Relaxed structures from a DFT study of the etch step (*O)Si(CH3)3 + HCl(g) → *OH + SiCl(CH3)3(g) (HCl breaking the last Si-O back bond) on α-cristobalite SiO2(101) with 4.9 single silanols per nm²

They can include metastable forms, forms that only their symmetry keeps from distorting, and reference structures, such as a clean host or a free molecule. Many lattices were held, and may come from another functional. Learned potentials proposed many of the starting structures, and made any amorphous part.

A slab (3 C, 24 H, 64 O and 33 Si atoms), relaxed in r2SCAN+rVV10 with the first 40 atoms held:
124
Lattice="12.8567 0 0 -2.0524 12.6918 0 0 0 25" pbc="T T F"
H 7.08 2.814 6
H 3.353 5.987 6
H -0.375 9.16 6
H 8.755 12.333 6
H 1.73 0.184 6.474
H 10.859 3.357 6.474
H 7.132 6.53 6.474
H 3.405 9.703 6.474
O 5.86 1.102 7.332
O 2.133 4.275 7.332
O 11.262 7.448 7.332
O 7.535 10.621 7.332
Si 6.589 2.542 7.355
Si 2.862 5.715 7.355
Si -0.866 8.888 7.355
Si 8.264 12.061 7.355
Si 2.254 0.295 7.843
O 9.267 0.518 7.774
Si 11.383 3.467 7.843
O 5.539 3.691 7.774
Si 7.656 6.64 7.843
O 1.812 6.864 7.774
Si 3.929 9.813 7.843
O 10.941 10.037 7.774
O 0 2.816 7.898
O 9.129 5.989 7.898
O 5.402 9.162 7.898
O 1.675 12.335 7.898
Si 5.232 0.017 8.345
O 2.383 1.84 8.29
Si 1.505 3.19 8.345
O 11.512 5.013 8.29
Si 10.634 6.363 8.345
O 7.785 8.186 8.29
Si 6.907 9.536 8.345
O 4.058 11.358 8.29
O 7.806 2.577 8.414
O 4.078 5.75 8.414
O 0.351 8.923 8.414
O 9.481 12.096 8.414
Si 9.107 1.721 8.849
O 10.409 2.677 8.865
Si 5.378 4.891 8.853
O 6.68 5.848 8.865
Si 1.651 8.065 8.854
O 2.953 9.021 8.866
Si 10.781 11.238 8.854
O -0.773 12.194 8.866
O 5.253 0.66 9.821
O 1.528 3.834 9.823
O 10.661 7.012 9.82
O 6.89 10.168 9.833
O 8.928 1.15 10.349
O 5.19 4.294 10.342
O 1.452 7.489 10.351
O 10.586 10.671 10.356
O 0.059 2.176 11.233
O 9.152 5.382 11.218
O 1.734 11.689 11.233
Si 4.57 0.417 11.257
Si 0.847 3.593 11.261
Si 9.967 6.783 11.252
O 5.439 8.551 11.315
Si 6.234 9.962 11.295
O 3.543 1.624 11.574
O -0.173 4.802 11.585
O 8.966 8.006 11.572
O 5.241 11.191 11.636
Si 9.395 1.4 11.879
Si 5.652 4.522 11.879
Si 1.919 7.695 11.89
Si 11.056 10.885 11.893
O 7.126 3.919 12.147
O 3.382 7.07 12.141
O -0.329 10.276 12.141
O 10.854 0.774 12.165
O 9.529 2.972 12.224
O 5.766 6.093 12.22
O 2.041 9.262 12.264
O -1.683 12.452 12.269
O 5.718 0.452 12.392
Si 12.406 1.145 12.383
O 2.002 3.61 12.395
Si 8.668 4.332 12.361
O 11.117 6.779 12.39
Si 4.925 7.46 12.409
O 7.421 9.985 12.396
Si 1.221 10.646 12.371
Si 3.326 2.739 12.732
Si -0.414 5.918 12.738
Si 8.733 9.108 12.74
O 8.32 0.663 12.833
O 4.597 3.735 12.825
O 0.852 6.92 12.832
O 10.005 10.103 12.843
Si 5.015 12.328 12.772
O -0.208 1.838 13.841
O 8.907 5.015 13.824
O 1.46 11.336 13.834
O 5.109 8.042 13.911
O 2.986 1.995 14.144
H 9.82 4.986 14.147
O -0.767 5.183 14.149
O 8.396 8.358 14.146
H 0.703 1.8 14.168
H 6.017 8.191 14.206
H 2.35 11.221 14.196
O 4.768 11.661 14.212
H 3.334 1.102 14.261
H -0.4 4.302 14.294
H 8.712 7.452 14.256
H 7.718 12.097 14.997
H 7.404 10.412 15.436
H 7.623 1.59 15.69
C 7.205 11.451 15.716
Si 5.384 11.813 15.758
C 7.109 0.863 16.326
H 6.04 1.098 16.303
H 4.534 9.573 16.331
H 7.659 11.62 16.698
C 4.455 10.569 16.777
H 3.391 10.818 16.85
H 7.458 1.017 17.352
H 4.848 10.515 17.797

A slab (3 C, 24 H, 64 O and 33 Si atoms), relaxed in r2SCAN+rVV10 with the first 40 atoms held:
124
Lattice="12.8567 0 0 -2.0524 12.6918 0 0 0 27.5" pbc="T T F"
H 7.08 2.814 6
H 3.353 5.987 6
H -0.375 9.16 6
H 8.755 12.333 6
H 1.73 0.184 6.474
H 10.859 3.357 6.474
H 7.132 6.53 6.474
H 3.405 9.703 6.474
O 5.86 1.102 7.332
O 2.133 4.275 7.332
O 11.262 7.448 7.332
O 7.535 10.621 7.332
Si 6.589 2.542 7.355
Si 2.862 5.715 7.355
Si -0.866 8.888 7.355
Si 8.264 12.061 7.355
Si 2.254 0.295 7.843
O 9.267 0.518 7.773
Si 11.383 3.467 7.843
O 5.539 3.691 7.773
Si 7.656 6.64 7.843
O 1.812 6.864 7.773
Si 3.929 9.813 7.843
O 10.941 10.037 7.773
O 0 2.816 7.898
O 9.129 5.989 7.898
O 5.402 9.162 7.898
O 1.675 12.335 7.898
Si 5.232 0.017 8.345
O 2.383 1.84 8.29
Si 1.505 3.19 8.345
O 11.512 5.013 8.29
Si 10.634 6.363 8.345
O 7.785 8.186 8.29
Si 6.907 9.536 8.345
O 4.058 11.358 8.29
O 7.806 2.577 8.414
O 4.078 5.75 8.414
O 0.351 8.923 8.414
O 9.481 12.096 8.414
Si 9.107 1.721 8.85
O 10.409 2.677 8.864
Si 5.378 4.891 8.852
O 6.679 5.849 8.865
Si 1.651 8.065 8.854
O 2.954 9.02 8.867
Si 10.781 11.238 8.854
O -0.773 12.194 8.866
O 5.254 0.66 9.822
O 1.528 3.834 9.823
O 10.662 7.013 9.819
O 6.895 10.166 9.833
O 5.187 4.294 10.342
O 8.928 1.152 10.351
O 1.451 7.491 10.352
O 10.585 10.671 10.356
O 0.058 2.181 11.238
O 9.152 5.385 11.221
O 1.731 11.692 11.234
Si 4.571 0.417 11.257
Si 0.847 3.596 11.261
Si 9.966 6.785 11.251
O 5.437 8.553 11.312
Si 6.236 9.961 11.293
O 3.546 1.626 11.574
O -0.17 4.808 11.584
O 8.968 8.011 11.571
O 5.245 11.194 11.626
Si 9.394 1.403 11.882
Si 5.65 4.524 11.879
Si 1.917 7.698 11.891
Si 11.054 10.887 11.893
O 7.125 3.922 12.147
O 3.381 7.074 12.14
O -0.331 10.277 12.141
O 10.852 0.776 12.169
O 9.527 2.975 12.23
O 5.764 6.095 12.219
O 2.04 9.266 12.263
O -1.684 12.455 12.266
O 5.719 0.447 12.394
Si 12.405 1.146 12.385
O 2.003 3.613 12.394
Si 8.666 4.335 12.363
O 11.117 6.783 12.389
Si 4.923 7.463 12.406
O 7.418 9.983 12.399
Si 1.218 10.649 12.372
Si 3.326 2.74 12.732
Si -0.414 5.922 12.738
Si 8.733 9.109 12.742
O 8.319 0.662 12.834
O 4.596 3.738 12.826
O 0.851 6.925 12.835
O 10.003 10.108 12.846
Si 5.017 12.323 12.769
O -0.208 1.836 13.844
O 8.902 5.02 13.826
O 1.455 11.34 13.834
O 5.11 8.046 13.907
O 2.986 1.995 14.144
O -0.77 5.184 14.147
O 8.398 8.353 14.146
H 0.705 1.802 14.168
H 9.814 4.987 14.152
H 6.019 8.19 14.202
H 2.343 11.219 14.2
O 4.777 11.644 14.204
H 3.327 1.099 14.256
H -0.4 4.306 14.295
H 8.712 7.446 14.25
H 7.737 12.058 14.96
H 7.428 10.374 15.409
H 7.655 1.55 15.685
C 7.229 11.413 15.685
Si 5.409 11.777 15.746
C 7.143 0.825 16.324
H 6.074 1.061 16.304
H 4.564 9.533 16.319
H 7.691 11.587 16.662
C 4.483 10.53 16.763
H 3.418 10.779 16.831
H 7.495 0.979 17.349
H 4.872 10.48 17.784

A slab (3 C, 1 Cl, 25 H, 64 O and 33 Si atoms), relaxed in r2SCAN+rVV10 with the first 40 atoms held:
126
Lattice="12.8567 0 0 -2.0524 12.6918 0 0 0 27.5" pbc="T T F"
H 7.08 2.814 6
H 3.353 5.987 6
H -0.375 9.16 6
H 8.755 12.333 6
H 1.73 0.184 6.474
H 10.859 3.357 6.474
H 7.132 6.53 6.474
H 3.405 9.703 6.474
O 5.86 1.102 7.332
O 2.133 4.275 7.332
O 11.262 7.448 7.332
O 7.535 10.621 7.332
Si 6.589 2.542 7.355
Si 2.862 5.715 7.355
Si -0.866 8.888 7.355
Si 8.264 12.061 7.355
Si 2.254 0.295 7.843
O 9.267 0.518 7.773
Si 11.383 3.467 7.843
O 5.539 3.691 7.773
Si 7.656 6.64 7.843
O 1.812 6.864 7.773
Si 3.929 9.813 7.843
O 10.941 10.037 7.773
O 0 2.816 7.898
O 9.129 5.989 7.898
O 5.402 9.162 7.898
O 1.675 12.335 7.898
Si 5.232 0.017 8.345
O 2.383 1.84 8.29
Si 1.505 3.19 8.345
O 11.512 5.013 8.29
Si 10.634 6.363 8.345
O 7.785 8.186 8.29
Si 6.907 9.536 8.345
O 4.058 11.358 8.29
O 7.806 2.577 8.414
O 4.078 5.75 8.414
O 0.351 8.923 8.414
O 9.481 12.096 8.414
Si 9.113 1.724 8.842
Si 10.771 11.235 8.847
O 10.411 2.681 8.865
Si 5.379 4.892 8.852
O 6.68 5.849 8.864
Si 1.65 8.063 8.857
O 2.951 9.023 8.866
O -0.773 12.183 8.87
O 1.536 3.84 9.818
O 10.709 7.022 9.809
O 6.883 10.18 9.834
O 5.249 0.591 9.865
O 8.965 1.151 10.344
O 5.209 4.292 10.344
O 10.47 10.651 10.319
O 1.472 7.475 10.352
O 9.238 5.324 11.15
O 0.216 2.084 11.242
Si 10.028 6.735 11.232
Si 4.639 0.37 11.346
Si 0.913 3.546 11.27
O 5.479 8.529 11.304
Si 6.294 9.925 11.316
O 1.81 11.651 11.412
O -0.162 4.697 11.632
O 8.99 7.919 11.561
O 3.644 1.595 11.691
Si 9.51 1.402 11.846
O -0.322 10.099 11.799
Si 11.072 10.773 11.814
O 5.328 11.139 11.781
Si 5.726 4.514 11.865
Si 1.957 7.647 11.891
O 10.959 0.749 12.103
O 7.204 3.895 12.089
O 3.435 7.036 12.111
O 9.634 2.965 12.219
O 5.847 6.084 12.211
O -1.615 12.323 12.241
Si 8.744 4.308 12.315
O 2.051 9.202 12.312
Si 12.525 1.043 12.367
O 2.095 3.624 12.367
O 11.171 6.727 12.375
Si 4.971 7.433 12.394
O 7.505 9.912 12.385
Si 1.127 10.528 12.37
O 5.818 0.4 12.47
Si -0.373 5.856 12.748
Si 8.798 9.012 12.738
O 8.447 0.682 12.82
Si 3.404 2.772 12.784
O 4.699 3.741 12.847
O 0.915 6.825 12.822
O 10.089 9.982 12.831
Si 5.153 12.348 12.837
O -0.103 1.698 13.84
O 8.962 5.031 13.765
O 5.152 8.019 13.896
O 0.868 11.051 13.869
H 9.871 4.995 14.104
O 8.459 8.245 14.135
H 0.806 1.672 14.177
O 3.004 2.165 14.235
O -0.756 5.177 14.181
H 8.714 7.314 14.193
H 6.061 8.098 14.213
H 8.18 11.895 14.188
H -0.315 4.354 14.416
H 1.545 11.428 14.445
O 5.056 11.856 14.397
H 3.625 1.579 14.693
H 8.002 10.384 15.107
C 7.888 11.468 15.149
H 3.731 12.295 15.104
H 8.572 1.698 15.487
Si 6.183 11.953 15.688
H 8.597 11.838 15.899
Cl 2.663 12.673 15.856
C 8.22 1.024 16.273
H 5.403 9.77 16.515
H 7.226 1.354 16.584
C 5.546 10.76 16.958
H 8.891 1.137 17.13
H 4.597 11.072 17.398
H 6.274 10.659 17.769

A slab (3 C, 1 Cl, 25 H, 64 O and 33 Si atoms), relaxed in r2SCAN+rVV10 with the first 40 atoms held:
126
Lattice="12.8567 0 0 -2.0524 12.6918 0 0 0 27.5" pbc="T T F"
H 7.08 2.814 6
H 3.353 5.987 6
H -0.375 9.16 6
H 8.755 12.333 6
H 1.73 0.184 6.474
H 10.859 3.357 6.474
H 7.132 6.53 6.474
H 3.405 9.703 6.474
O 5.86 1.102 7.332
O 2.133 4.275 7.332
O 11.262 7.448 7.332
O 7.535 10.621 7.332
Si 6.589 2.542 7.355
Si 2.862 5.715 7.355
Si -0.866 8.888 7.355
Si 8.264 12.061 7.355
Si 2.254 0.295 7.843
O 9.267 0.518 7.773
Si 11.383 3.467 7.843
O 5.539 3.691 7.773
Si 7.656 6.64 7.843
O 1.812 6.864 7.773
Si 3.929 9.813 7.843
O 10.941 10.037 7.773
O 0 2.816 7.898
O 9.129 5.989 7.898
O 5.402 9.162 7.898
O 1.675 12.335 7.898
Si 5.232 0.017 8.345
O 2.383 1.84 8.29
Si 1.505 3.19 8.345
O 11.512 5.013 8.29
Si 10.634 6.363 8.345
O 7.785 8.186 8.29
Si 6.907 9.536 8.345
O 4.058 11.358 8.29
O 7.806 2.577 8.414
O 4.078 5.75 8.414
O 0.351 8.923 8.414
O 9.481 12.096 8.414
Si 9.107 1.719 8.854
O 10.408 2.677 8.866
Si 5.379 4.894 8.853
O 6.682 5.849 8.865
Si 1.651 8.065 8.854
O 2.953 9.021 8.866
Si 10.778 11.237 8.852
O -0.773 12.191 8.867
O 5.228 0.643 9.838
O 1.523 3.839 9.818
O 10.657 7.006 9.823
O 6.944 10.18 9.82
O 1.46 7.482 10.349
O 10.56 10.66 10.344
O 8.92 1.148 10.355
O 5.197 4.328 10.357
O 0.08 2.159 11.23
O 9.198 5.341 11.234
O 5.451 8.527 11.213
Si 6.252 9.935 11.249
Si 4.581 0.418 11.301
Si 0.847 3.586 11.255
Si 9.979 6.762 11.26
O 1.734 11.699 11.305
O -0.184 4.787 11.585
O 8.955 7.965 11.59
O 5.242 11.153 11.561
O 3.589 1.642 11.661
Si 9.396 1.357 11.89
Si 5.666 4.556 11.891
Si 1.925 7.697 11.887
Si 11.048 10.857 11.877
O 10.87 0.755 12.14
O 3.401 7.093 12.141
O -0.345 10.22 12.084
O 7.133 3.941 12.159
O 9.502 2.923 12.272
O 5.79 6.125 12.261
O 2.04 9.261 12.261
O -1.675 12.422 12.256
O 5.76 0.426 12.415
Si 12.423 1.119 12.374
O 2.008 3.629 12.377
Si 8.685 4.309 12.381
O 11.135 6.782 12.393
Si 4.943 7.495 12.364
O 7.399 9.946 12.391
Si 1.184 10.627 12.399
Si -0.402 5.909 12.736
Si 8.723 9.084 12.741
Si 5.033 12.245 12.741
O 8.344 0.569 12.837
Si 3.333 2.792 12.778
O 4.606 3.793 12.843
O 0.875 6.897 12.828
O 9.993 10.081 12.832
O -0.193 1.809 13.832
O 8.937 4.998 13.841
O 5.172 8.207 13.817
O 1.281 11.241 13.892
H 9.86 4.981 14.14
H 0.712 1.749 14.176
O 2.943 2.178 14.225
O -0.763 5.182 14.151
H 6.079 8.164 14.156
O 8.37 8.355 14.156
H 4.959 10.543 14.197
O 4.772 11.49 14.155
H -0.368 4.317 14.318
H 8.753 7.483 14.312
H 2.146 11.414 14.282
H 6.746 2.135 14.463
H 3.542 1.608 14.731
H 5.764 3.387 15.229
C 6.596 2.695 15.391
H 7.497 3.294 15.561
H 5.817 12.486 16.246
Cl 4.581 0.417 16.345
Si 6.279 1.575 16.832
C 7.662 0.383 17.142
H 8.573 0.927 17.416
H 5.366 12.39 17.958
H 4.936 3.148 18.191
C 5.813 2.518 18.362
H 6.639 3.166 18.672
H 5.588 1.84 19.189

A slab (3 C, 1 Cl, 25 H, 64 O and 33 Si atoms), relaxed in r2SCAN+rVV10 with the first 40 atoms held:
126
Lattice="12.8567 0 0 -2.0524 12.6918 0 0 0 27.5" pbc="T T F"
H 7.08 2.814 6
H 3.353 5.987 6
H -0.375 9.16 6
H 8.755 12.333 6
H 1.73 0.184 6.474
H 10.859 3.357 6.474
H 7.132 6.53 6.474
H 3.405 9.703 6.474
O 5.86 1.102 7.332
O 2.133 4.275 7.332
O 11.262 7.448 7.332
O 7.535 10.621 7.332
Si 6.589 2.542 7.355
Si 2.862 5.715 7.355
Si -0.866 8.888 7.355
Si 8.264 12.061 7.355
Si 2.254 0.295 7.843
O 9.267 0.518 7.773
Si 11.383 3.467 7.843
O 5.539 3.691 7.773
Si 7.656 6.64 7.843
O 1.812 6.864 7.773
Si 3.929 9.813 7.843
O 10.941 10.037 7.773
O 0 2.816 7.898
O 9.129 5.989 7.898
O 5.402 9.162 7.898
O 1.675 12.335 7.898
Si 5.232 0.017 8.345
O 2.383 1.84 8.29
Si 1.505 3.19 8.345
O 11.512 5.013 8.29
Si 10.634 6.363 8.345
O 7.785 8.186 8.29
Si 6.907 9.536 8.345
O 4.058 11.358 8.29
O 7.806 2.577 8.414
O 4.078 5.75 8.414
O 0.351 8.923 8.414
O 9.481 12.096 8.414
Si 9.112 1.724 8.842
Si 10.771 11.235 8.847
O 10.41 2.681 8.864
Si 5.379 4.892 8.852
O 6.68 5.849 8.864
Si 1.65 8.064 8.857
O 2.952 9.022 8.866
O -0.773 12.183 8.869
O 1.538 3.841 9.817
O 10.709 7.021 9.81
O 6.884 10.178 9.834
O 5.251 0.592 9.864
O 8.964 1.149 10.342
O 5.206 4.291 10.343
O 10.471 10.65 10.319
O 1.471 7.476 10.352
O 0.222 2.082 11.239
O 9.24 5.324 11.154
Si 10.03 6.735 11.234
Si 4.643 0.367 11.346
Si 0.917 3.545 11.27
O 5.484 8.526 11.306
Si 6.297 9.923 11.317
O 1.817 11.645 11.404
O -0.159 4.693 11.634
O 8.992 7.918 11.567
O 3.645 1.589 11.693
Si 9.512 1.4 11.842
O -0.318 10.101 11.797
Si 11.076 10.772 11.813
O 5.329 11.137 11.777
Si 5.726 4.511 11.863
Si 1.958 7.645 11.891
O 10.962 0.748 12.095
O 7.205 3.892 12.083
O 3.436 7.034 12.104
O 9.636 2.963 12.217
O 5.847 6.08 12.212
O -1.612 12.323 12.239
Si 8.744 4.305 12.315
O 2.051 9.2 12.317
Si 12.528 1.042 12.363
O 2.101 3.622 12.366
O 11.176 6.725 12.374
Si 4.972 7.43 12.394
O 7.509 9.914 12.385
Si 1.132 10.53 12.369
O 5.821 0.396 12.47
Si -0.371 5.852 12.749
Si 8.8 9.014 12.74
O 8.45 0.679 12.816
Si 3.408 2.767 12.785
O 4.703 3.735 12.847
O 0.918 6.821 12.823
O 10.094 9.981 12.832
Si 5.156 12.344 12.835
O -0.103 1.699 13.836
O 8.958 5.022 13.768
O 5.145 8.014 13.897
O 0.871 11.066 13.863
H 9.862 4.976 14.117
O 8.461 8.251 14.14
H 0.805 1.671 14.173
O 3.006 2.164 14.237
O -0.756 5.172 14.181
H 8.717 7.321 14.202
H 6.053 8.102 14.217
H 8.198 11.905 14.19
H -0.322 4.342 14.409
O 5.065 11.85 14.394
H 1.551 11.41 14.455
H 3.623 1.573 14.694
H 8.02 10.399 15.117
H 3.737 12.291 15.11
C 7.902 11.483 15.152
H 8.538 1.714 15.441
Si 6.194 11.966 15.683
H 8.606 11.86 15.903
Cl 2.673 12.669 15.863
C 8.221 1.045 16.247
H 5.412 9.788 16.519
H 7.233 1.365 16.585
C 5.563 10.778 16.961
H 8.917 1.182 17.081
H 4.618 11.093 17.408
H 6.296 10.674 17.767

A slab (3 C, 1 Cl, 25 H, 64 O and 33 Si atoms), relaxed in r2SCAN+rVV10 with the first 40 atoms held:
126
Lattice="12.8567 0 0 -2.0524 12.6918 0 0 0 27.5" pbc="T T F"
H 7.08 2.814 6
H 3.353 5.987 6
H -0.375 9.16 6
H 8.755 12.333 6
H 1.73 0.184 6.474
H 10.859 3.357 6.474
H 7.132 6.53 6.474
H 3.405 9.703 6.474
O 5.86 1.102 7.332
O 2.133 4.275 7.332
O 11.262 7.448 7.332
O 7.535 10.621 7.332
Si 6.589 2.542 7.355
Si 2.862 5.715 7.355
Si -0.866 8.888 7.355
Si 8.264 12.061 7.355
Si 2.254 0.295 7.843
O 9.267 0.518 7.773
Si 11.383 3.467 7.843
O 5.539 3.691 7.773
Si 7.656 6.64 7.843
O 1.812 6.864 7.773
Si 3.929 9.813 7.843
O 10.941 10.037 7.773
O 0 2.816 7.898
O 9.129 5.989 7.898
O 5.402 9.162 7.898
O 1.675 12.335 7.898
Si 5.232 0.017 8.345
O 2.383 1.84 8.29
Si 1.505 3.19 8.345
O 11.512 5.013 8.29
Si 10.634 6.363 8.345
O 7.785 8.186 8.29
Si 6.907 9.536 8.345
O 4.058 11.358 8.29
O 7.806 2.577 8.414
O 4.078 5.75 8.414
O 0.351 8.923 8.414
O 9.481 12.096 8.414
Si 9.111 1.724 8.842
Si 10.776 11.237 8.848
O 10.41 2.681 8.863
Si 5.378 4.891 8.854
O 6.68 5.849 8.864
Si 1.646 8.063 8.851
O 2.953 9.016 8.869
O -0.772 12.186 8.868
O 1.541 3.844 9.814
O 10.7 7.018 9.813
O 6.886 10.154 9.847
O 5.269 0.61 9.856
O 8.957 1.147 10.338
O 5.2 4.299 10.348
O 1.413 7.47 10.335
O 10.521 10.656 10.332
O 0.211 2.072 11.215
O 9.232 5.319 11.157
Si 10.028 6.725 11.24
Si 4.647 0.347 11.327
Si 0.914 3.531 11.26
O 5.492 8.5 11.332
Si 6.299 9.902 11.333
O 1.815 11.618 11.289
O -0.165 4.676 11.625
O 8.998 7.91 11.589
O 3.628 1.549 11.686
Si 9.487 1.394 11.845
Si 11.088 10.794 11.84
O 5.334 11.116 11.792
Si 5.709 4.494 11.876
Si 1.934 7.61 11.86
O -0.303 10.128 11.914
O 3.409 6.976 11.993
O 10.945 0.749 12.088
O 7.193 3.888 12.085
O 9.623 2.958 12.219
Si 8.732 4.3 12.318
O 5.816 6.058 12.26
O 2.051 9.16 12.303
Si 1.206 10.536 12.327
O -1.62 12.343 12.274
Si 12.505 1.06 12.359
O 2.097 3.598 12.355
O 11.178 6.708 12.377
Si 4.917 7.398 12.379
O 7.505 9.884 12.412
O 5.8 0.351 12.47
Si -0.376 5.825 12.748
O 8.413 0.683 12.806
Si 3.392 2.726 12.78
O 4.692 3.689 12.844
O 0.912 6.799 12.823
Si 8.815 9.005 12.765
O 10.09 10 12.837
Si 5.142 12.319 12.861
O -0.126 1.756 13.816
O 8.942 5.02 13.771
O 1.293 11.26 13.774
O 4.914 7.98 13.89
H 8.151 11.556 14.049
H 0.789 1.743 14.143
H 9.846 4.975 14.121
O 2.959 2.122 14.221
O -0.748 5.131 14.176
H 8.706 7.315 14.219
O 8.549 8.269 14.188
H -0.379 4.256 14.346
H 5.754 8.182 14.313
O 5.072 11.828 14.408
H 1.178 10.756 14.582
H 3.527 1.479 14.675
H 10.218 0.364 14.974
C 7.948 11.985 15.03
H 3.492 12.397 15.275
Si 6.223 11.662 15.643
H 6.731 9.245 15.744
H 8.655 11.54 15.74
Cl 4.644 0.158 16.109
H 5.048 9.552 16.251
C 6.074 9.926 16.296
H 7.758 1.216 16.567
C 7.908 0.213 16.978
H 6.399 9.894 17.341
H 8.778 0.259 17.642
H 4.984 12.656 17.585

A slab (3 C, 1 Cl, 25 H, 64 O and 33 Si atoms), relaxed in r2SCAN+rVV10 with the first 40 atoms held:
126
Lattice="12.8567 0 0 -2.0524 12.6918 0 0 0 27.5" pbc="T T F"
H 7.08 2.814 6
H 3.353 5.987 6
H -0.375 9.16 6
H 8.755 12.333 6
H 1.73 0.184 6.474
H 10.859 3.357 6.474
H 7.132 6.53 6.474
H 3.405 9.703 6.474
O 5.86 1.102 7.332
O 2.133 4.275 7.332
O 11.262 7.448 7.332
O 7.535 10.621 7.332
Si 6.589 2.542 7.355
Si 2.862 5.715 7.355
Si -0.866 8.888 7.355
Si 8.264 12.061 7.355
Si 2.254 0.295 7.843
O 9.267 0.518 7.773
Si 11.383 3.467 7.843
O 5.539 3.691 7.773
Si 7.656 6.64 7.843
O 1.812 6.864 7.773
Si 3.929 9.813 7.843
O 10.941 10.037 7.773
O 0 2.816 7.898
O 9.129 5.989 7.898
O 5.402 9.162 7.898
O 1.675 12.335 7.898
Si 5.232 0.017 8.345
O 2.383 1.84 8.29
Si 1.505 3.19 8.345
O 11.512 5.013 8.29
Si 10.634 6.363 8.345
O 7.785 8.186 8.29
Si 6.907 9.536 8.345
O 4.058 11.358 8.29
O 7.806 2.577 8.414
O 4.078 5.75 8.414
O 0.351 8.923 8.414
O 9.481 12.096 8.414
Si 9.107 1.721 8.851
O 10.409 2.677 8.865
Si 5.378 4.891 8.852
O 6.679 5.849 8.865
Si 1.651 8.065 8.854
O 2.953 9.021 8.866
Si 10.781 11.238 8.855
O -0.773 12.194 8.866
O 5.252 0.662 9.821
O 1.526 3.834 9.823
O 10.662 7.013 9.819
O 6.895 10.167 9.833
O 5.188 4.294 10.342
O 8.928 1.153 10.353
O 1.453 7.489 10.352
O 10.588 10.671 10.357
O 0.054 2.185 11.24
O 9.152 5.385 11.219
Si 9.965 6.787 11.25
O 1.727 11.695 11.234
Si 4.566 0.421 11.255
Si 0.845 3.6 11.261
O 5.432 8.555 11.309
Si 6.234 9.962 11.291
O 3.543 1.631 11.573
O -0.171 4.813 11.583
O 8.966 8.013 11.565
O 5.244 11.197 11.622
Si 9.393 1.404 11.884
Si 5.65 4.525 11.879
Si 1.916 7.7 11.891
Si 11.052 10.889 11.896
O 7.124 3.924 12.149
O 3.379 7.077 12.148
O 10.851 0.779 12.173
O 9.524 2.976 12.232
O 5.764 6.097 12.214
O -0.333 10.281 12.151
O 2.039 9.269 12.257
O -1.686 12.457 12.265
O 5.716 0.45 12.39
Si 12.403 1.15 12.388
O 2.001 3.617 12.394
Si 8.665 4.337 12.363
O 11.115 6.786 12.389
Si 4.924 7.464 12.405
O 7.414 9.982 12.399
Si 1.217 10.652 12.373
Si 3.323 2.745 12.733
Si -0.416 5.926 12.738
Si 8.731 9.108 12.738
O 8.318 0.661 12.836
O 4.594 3.742 12.826
O 0.848 6.929 12.835
O 9.999 10.109 12.846
Si 5.014 12.326 12.763
O -0.209 1.838 13.847
O 8.904 5.027 13.824
O 1.463 11.339 13.836
O 5.122 8.047 13.906
O 2.981 2.001 14.143
O -0.774 5.19 14.147
O 8.396 8.345 14.139
H 0.703 1.802 14.174
H 9.814 4.989 14.153
H 8.713 7.439 14.242
H 6.036 8.171 14.196
H 2.363 11.246 14.177
O 4.763 11.641 14.195
H 3.328 1.108 14.264
H -0.394 4.317 14.306
H 7.724 11.956 14.975
H 7.379 10.281 15.426
H 7.681 1.493 15.718
C 7.198 11.324 15.698
Si 5.389 11.732 15.739
H 4.524 9.481 16.258
C 7.156 0.772 16.354
H 6.095 1.039 16.351
C 4.421 10.472 16.712
H 3.349 10.7 16.727
H 7.657 11.493 16.678
H 7.525 0.907 17.375
H 4.773 10.391 17.747
H 3.339 11.959 18.474
Cl 4.791 0.022 19.316
